Relaxed structures: P63mc BeO(10-10) on P-3m1 Rb2PtC2(10-10)

7 cells of BeO(10-10) on 3 of Rb2PtC2(10-10), with [1-21-3] along [0001]; the film is strained by +2.0% and −0.6% in the plane and −0.4% along its normal. The learned potential PET-MAD placed the film on the substrate, for up to three pairs of terminations. DFT then relaxed up to 6 Å on each side of the interface, with the rest of the substrate held and the rest of the film rigid, and the same atoms of each slab alone.

The interface (98 Be, 30 C, 98 O, 15 Pt and 30 Rb atoms), relaxed in r2SCAN+rVV10:
271
Lattice="5.1905 0 0 0 16.0554 0 0 0 51.84" pbc="T T F"
Rb 1.634 2.676 6.531
Rb 1.634 8.028 6.531
Rb 1.634 13.379 6.531
Pt 4.974 5.344 7.933
Pt 4.974 10.695 7.933
Pt 4.974 16.047 7.933
C 1.748 5.347 7.97
C 3.013 5.347 7.952
C 1.748 10.699 7.97
C 3.013 10.699 7.952
C 1.748 16.051 7.97
C 3.013 16.05 7.952
Rb 3.738 2.674 9.531
Rb 3.738 8.025 9.531
Rb 3.738 13.377 9.531
Rb 1.412 0.001 11.01
Rb 1.412 5.353 11.01
Rb 1.412 10.705 11.01
Pt 0 2.676 12.552
C 1.96 2.676 12.552
C 3.23 2.676 12.552
Pt 0 8.028 12.552
C 1.96 8.028 12.552
C 3.23 8.028 12.552
Pt 0 13.38 12.552
C 1.96 13.38 12.552
C 3.23 13.38 12.552
Rb 3.723 0 14.096
Rb 3.723 5.352 14.096
Rb 3.723 10.704 14.096
Rb 1.467 2.676 15.641
Rb 1.467 8.028 15.641
Rb 1.467 13.38 15.641
Pt 0 0 17.186
C 1.96 0 17.186
C 3.23 0 17.186
Pt 0 5.352 17.186
C 1.96 5.352 17.186
C 3.23 5.352 17.186
Pt 0 10.704 17.186
C 1.96 10.704 17.186
C 3.23 10.704 17.186
Rb 3.723 2.676 18.731
Rb 3.723 8.028 18.731
Rb 3.723 13.38 18.731
Rb 1.467 0 20.276
Rb 1.467 5.352 20.276
Rb 1.467 10.704 20.276
Pt 0 2.676 21.821
C 1.96 2.676 21.821
C 3.23 2.676 21.821
Pt 0 8.028 21.821
C 1.96 8.028 21.821
C 3.23 8.028 21.821
Pt 0 13.38 21.821
C 1.96 13.38 21.821
C 3.23 13.38 21.821
Rb 3.788 5.349 23.441
Rb 3.685 10.697 23.405
Rb 3.766 16.044 23.425
Rb 1.625 2.663 24.937
Rb 1.397 8.03 24.915
Rb 1.316 13.325 24.862
C 1.919 10.691 26.544
C 3.191 10.702 26.519
Pt 5.15 10.709 26.54
C 3.539 16.024 26.539
Pt 0.275 5.308 26.607
C 2.233 5.296 26.599
C 3.504 5.276 26.579
Pt 0.309 16.004 26.568
C 2.268 16.04 26.552
Rb 3.546 7.986 27.843
Rb 2.976 13.391 27.914
Rb 4.169 2.565 27.995
O 4.764 0.85 30.678
O 1.053 3.13 30.665
O 2.549 5.432 30.7
O 4.04 7.715 30.686
O 0.321 10.008 30.704
O 1.826 12.309 30.677
O 3.3 14.589 30.681
Be 0.847 0.057 30.818
Be 2.314 2.351 30.899
Be 3.816 4.656 30.868
Be 0.122 6.925 30.867
Be 1.586 9.236 30.887
Be 3.087 11.51 30.872
Be 4.574 13.822 30.902
O 2.146 0.845 31.347
Be 5.055 2.273 31.317
O 3.63 3.143 31.343
Be 1.344 4.573 31.276
Be 2.835 6.858 31.315
Be 4.321 9.154 31.316
Be 0.614 11.449 31.28
Be 2.098 13.741 31.316
Be 3.57 16.04 31.282
O 5.119 5.433 31.364
O 1.416 7.728 31.354
O 2.896 10.016 31.361
O 4.386 12.315 31.352
O 0.68 14.616 31.352
Be 1.692 1.131 32.978
O 0.304 1.996 32.964
Be 3.174 3.436 32.984
O 1.786 4.285 32.966
Be 4.662 5.724 32.983
O 3.273 6.584 32.971
Be 0.954 8.017 32.985
O 4.755 8.873 32.972
Be 2.436 10.314 32.985
O 1.051 11.173 32.967
Be 3.924 12.604 32.984
O 2.534 13.463 32.966
Be 0.216 14.908 32.98
O 4.013 15.757 32.961
Be 4.31 1.124 33.703
O 2.897 1.993 33.703
Be 0.606 3.421 33.705
O 4.38 4.287 33.707
Be 2.088 5.71 33.704
O 0.675 6.581 33.708
Be 3.571 8.006 33.709
O 2.157 8.876 33.708
Be 5.059 10.301 33.704
O 3.642 11.17 33.707
Be 1.348 12.594 33.705
O 5.125 13.466 33.704
Be 2.833 14.889 33.705
O 1.417 15.757 33.708
O 4.753 0.849 35.273
Be 2.448 2.28 35.267
O 1.045 3.142 35.273
Be 3.931 4.574 35.267
O 2.528 5.436 35.273
Be 0.223 6.867 35.267
O 4.011 7.729 35.273
Be 1.706 9.161 35.267
O 0.304 10.023 35.273
Be 3.189 11.454 35.267
O 1.787 12.317 35.273
Be 4.672 13.748 35.267
O 3.27 14.61 35.273
Be 0.965 16.042 35.267
O 2.158 0.849 36.034
Be 5.043 2.28 36.039
O 3.641 3.143 36.034
Be 1.336 4.574 36.039
O 5.124 5.436 36.034
Be 2.819 6.867 36.039
O 1.416 7.73 36.034
Be 4.302 9.161 36.039
O 2.9 10.023 36.034
Be 0.594 11.454 36.039
O 4.383 12.317 36.034
Be 2.077 13.748 36.039
O 0.675 14.611 36.034
Be 3.56 16.042 36.039
Be 1.706 1.133 37.587
O 0.304 1.995 37.592
Be 3.189 3.427 37.587
O 1.787 4.289 37.592
Be 4.672 5.72 37.587
O 3.27 6.583 37.592
Be 0.965 8.014 37.587
O 4.753 8.876 37.592
Be 2.448 10.307 37.587
O 1.045 11.17 37.592
Be 3.931 12.601 37.587
O 2.528 13.463 37.592
Be 0.223 14.895 37.587
O 4.011 15.757 37.592
Be 4.302 1.133 38.359
O 2.9 1.996 38.354
Be 0.594 3.427 38.359
O 4.383 4.289 38.354
Be 2.077 5.72 38.359
O 0.675 6.583 38.354
Be 3.56 8.014 38.359
O 2.158 8.877 38.354
Be 5.043 10.308 38.359
O 3.641 11.17 38.354
Be 1.336 12.601 38.359
O 5.124 13.464 38.354
Be 2.819 14.895 38.359
O 1.416 15.757 38.354
O 4.753 0.849 39.912
Be 2.448 2.28 39.907
O 1.045 3.142 39.912
Be 3.931 4.574 39.907
O 2.528 5.436 39.912
Be 0.223 6.867 39.907
O 4.011 7.729 39.912
Be 1.706 9.161 39.907
O 0.304 10.023 39.912
Be 3.189 11.454 39.907
O 1.787 12.317 39.912
Be 4.672 13.748 39.907
O 3.27 14.61 39.912
Be 0.965 16.042 39.907
O 2.158 0.849 40.673
Be 5.043 2.28 40.679
O 3.641 3.143 40.673
Be 1.336 4.574 40.679
O 5.124 5.436 40.673
Be 2.819 6.867 40.679
O 1.416 7.73 40.673
Be 4.302 9.161 40.679
O 2.9 10.023 40.673
Be 0.594 11.454 40.679
O 4.383 12.317 40.673
Be 2.077 13.748 40.679
O 0.675 14.611 40.673
Be 3.56 16.042 40.679
Be 1.717 1.125 42.234
O 0.307 1.994 42.234
Be 3.201 3.419 42.234
O 1.79 4.287 42.234
Be 4.684 5.713 42.234
O 3.273 6.581 42.234
Be 0.976 8.006 42.234
O 4.756 8.874 42.234
Be 2.459 10.3 42.234
O 1.049 11.168 42.234
Be 3.942 12.594 42.234
O 2.532 13.462 42.234
Be 0.234 14.887 42.234
O 4.015 15.755 42.234
Be 4.292 1.139 42.95
Be 0.584 3.433 42.95
Be 2.067 5.726 42.95
Be 3.55 8.02 42.95
Be 5.034 10.314 42.95
Be 1.326 12.607 42.95
Be 2.809 14.901 42.95
O 2.903 1.994 42.972
O 4.386 4.287 42.972
O 0.678 6.581 42.972
O 2.162 8.874 42.972
O 3.645 11.168 42.972
O 5.128 13.462 42.972
O 1.42 15.755 42.972
O 4.752 0.845 44.576
Be 2.465 2.273 44.631
O 1.045 3.139 44.576
Be 3.948 4.567 44.631
O 2.528 5.432 44.576
Be 0.241 6.861 44.631
O 4.011 7.726 44.576
Be 1.724 9.154 44.631
O 0.303 10.02 44.576
Be 3.207 11.448 44.631
O 1.786 12.313 44.576
Be 4.69 13.742 44.631
O 3.269 14.607 44.576
Be 0.982 16.035 44.631
Be 3.445 0.057 45.035
Be 4.928 2.351 45.035
Be 1.22 4.644 45.035
Be 2.704 6.938 45.035
Be 4.187 9.232 45.035
Be 0.479 11.525 45.035
Be 1.962 13.819 45.035
O 2.18 0.838 45.25
O 3.663 3.132 45.25
O 5.146 5.425 45.25
O 1.439 7.719 45.25
O 2.922 10.012 45.25
O 4.405 12.306 45.25
O 0.697 14.6 45.25

The strained slab of P63mc BeO(10-10) alone (98 Be and 98 O atoms), relaxed in r2SCAN+rVV10:
196
Lattice="5.1905 0 0 0 16.0554 0 0 0 28" pbc="T T F"
O 4.775 0.828 6.713
O 1.067 3.121 6.713
O 2.55 5.415 6.713
O 4.033 7.708 6.713
O 0.326 10.002 6.713
O 1.809 12.296 6.713
O 3.292 14.589 6.712
Be 0.848 0.049 6.92
Be 2.331 2.343 6.92
Be 3.814 4.636 6.92
Be 0.106 6.93 6.92
Be 1.589 9.224 6.92
Be 3.072 11.517 6.92
Be 4.556 13.811 6.92
Be 5.058 2.264 7.325
Be 1.35 4.558 7.325
Be 2.833 6.852 7.325
Be 4.317 9.145 7.325
Be 0.609 11.439 7.325
Be 2.092 13.733 7.325
Be 3.575 16.026 7.325
O 2.154 0.838 7.387
O 3.637 3.131 7.387
O 5.12 5.425 7.387
O 1.413 7.719 7.387
O 2.896 10.012 7.387
O 4.379 12.306 7.387
O 0.671 14.599 7.387
Be 1.695 1.129 9.016
O 0.307 1.985 8.996
Be 3.178 3.423 9.016
O 1.79 4.279 8.996
Be 4.662 5.716 9.016
O 3.273 6.572 8.995
Be 0.954 8.01 9.016
O 4.756 8.866 8.996
Be 2.437 10.303 9.015
O 1.049 11.16 8.996
Be 3.92 12.597 9.016
O 2.532 13.453 8.996
Be 0.212 14.89 9.015
O 4.015 15.747 8.996
Be 4.313 1.116 9.734
O 2.898 1.986 9.736
Be 0.606 3.41 9.733
O 4.382 4.279 9.736
Be 2.089 5.704 9.734
O 0.674 6.573 9.736
Be 3.572 7.997 9.734
O 2.157 8.867 9.736
Be 5.056 10.291 9.733
O 3.64 11.16 9.736
Be 1.348 12.585 9.734
O 5.123 13.454 9.736
Be 2.831 14.878 9.734
O 1.415 15.747 9.736
O 4.752 0.839 11.301
Be 2.447 2.271 11.296
O 1.044 3.133 11.301
Be 3.93 4.564 11.296
O 2.527 5.427 11.301
Be 0.223 6.858 11.296
O 4.011 7.72 11.301
Be 1.706 9.151 11.296
O 0.303 10.014 11.301
Be 3.189 11.445 11.296
O 1.786 12.307 11.301
Be 4.672 13.739 11.296
O 3.269 14.601 11.301
Be 0.964 16.032 11.296
O 2.157 0.84 12.062
Be 5.043 2.271 12.068
O 3.64 3.133 12.062
Be 1.335 4.564 12.068
O 5.123 5.427 12.062
Be 2.818 6.858 12.068
O 1.416 7.721 12.062
Be 4.301 9.152 12.068
O 2.899 10.014 12.062
Be 0.594 11.445 12.068
O 4.382 12.308 12.062
Be 2.077 13.739 12.068
O 0.674 14.601 12.062
Be 3.56 16.032 12.068
Be 1.706 1.124 13.616
O 0.303 1.986 13.621
Be 3.189 3.417 13.616
O 1.786 4.28 13.621
Be 4.672 5.711 13.616
O 3.269 6.574 13.621
Be 0.964 8.005 13.616
O 4.752 8.867 13.621
Be 2.447 10.298 13.616
O 1.044 11.161 13.621
Be 3.93 12.592 13.616
O 2.527 13.454 13.621
Be 0.223 14.886 13.616
O 4.011 15.748 13.621
Be 4.301 1.124 14.387
O 2.899 1.986 14.382
Be 0.594 3.418 14.387
O 4.382 4.28 14.382
Be 2.077 5.711 14.387
O 0.674 6.574 14.382
Be 3.56 8.005 14.387
O 2.157 8.867 14.382
Be 5.043 10.298 14.387
O 3.64 11.161 14.382
Be 1.335 12.592 14.387
O 5.123 13.455 14.382
Be 2.818 14.886 14.387
O 1.416 15.748 14.382
O 4.752 0.839 15.941
Be 2.447 2.271 15.935
O 1.044 3.133 15.941
Be 3.93 4.564 15.935
O 2.527 5.427 15.941
Be 0.223 6.858 15.935
O 4.011 7.72 15.941
Be 1.706 9.151 15.935
O 0.303 10.014 15.941
Be 3.189 11.445 15.935
O 1.786 12.307 15.941
Be 4.672 13.739 15.935
O 3.269 14.601 15.941
Be 0.964 16.032 15.935
O 2.157 0.84 16.702
Be 5.043 2.271 16.707
O 3.64 3.133 16.702
Be 1.335 4.564 16.707
O 5.123 5.427 16.702
Be 2.818 6.858 16.707
O 1.416 7.721 16.702
Be 4.301 9.152 16.707
O 2.899 10.014 16.702
Be 0.594 11.445 16.707
O 4.382 12.308 16.702
Be 2.077 13.739 16.707
O 0.674 14.601 16.702
Be 3.56 16.032 16.707
Be 1.717 1.116 18.262
O 0.307 1.984 18.263
Be 3.2 3.41 18.262
O 1.79 4.278 18.263
Be 4.683 5.704 18.262
O 3.273 6.572 18.263
Be 0.975 7.997 18.262
O 4.756 8.865 18.263
Be 2.458 10.291 18.262
O 1.048 11.159 18.263
Be 3.941 12.584 18.262
O 2.531 13.452 18.263
Be 0.234 14.878 18.262
O 4.014 15.746 18.263
Be 4.291 1.13 18.978
O 2.902 1.984 19.001
Be 0.584 3.424 18.978
O 4.385 4.278 19.001
Be 2.067 5.717 18.978
O 0.678 6.572 19.001
Be 3.55 8.011 18.978
O 2.161 8.865 19.001
Be 5.033 10.305 18.978
O 3.644 11.159 19.001
Be 1.325 12.598 18.978
O 5.127 13.452 19.001
Be 2.808 14.892 18.978
O 1.419 15.746 19.001
O 4.751 0.836 20.605
O 1.044 3.13 20.605
O 2.527 5.423 20.605
O 4.01 7.717 20.605
O 0.302 10.01 20.605
O 1.785 12.304 20.605
O 3.268 14.598 20.605
Be 2.464 2.264 20.659
Be 3.947 4.558 20.659
Be 0.24 6.851 20.659
Be 1.723 9.145 20.659
Be 3.206 11.439 20.659
Be 4.689 13.732 20.659
Be 0.981 16.026 20.659
Be 3.444 0.048 21.064
Be 4.927 2.342 21.064
Be 1.22 4.635 21.064
Be 2.703 6.929 21.064
Be 4.186 9.223 21.064
Be 0.478 11.516 21.064
Be 1.961 13.81 21.064
O 2.18 0.829 21.278
O 3.663 3.123 21.278
O 5.146 5.416 21.278
O 1.438 7.71 21.278
O 2.921 10.003 21.278
O 4.404 12.297 21.278
O 0.697 14.591 21.278
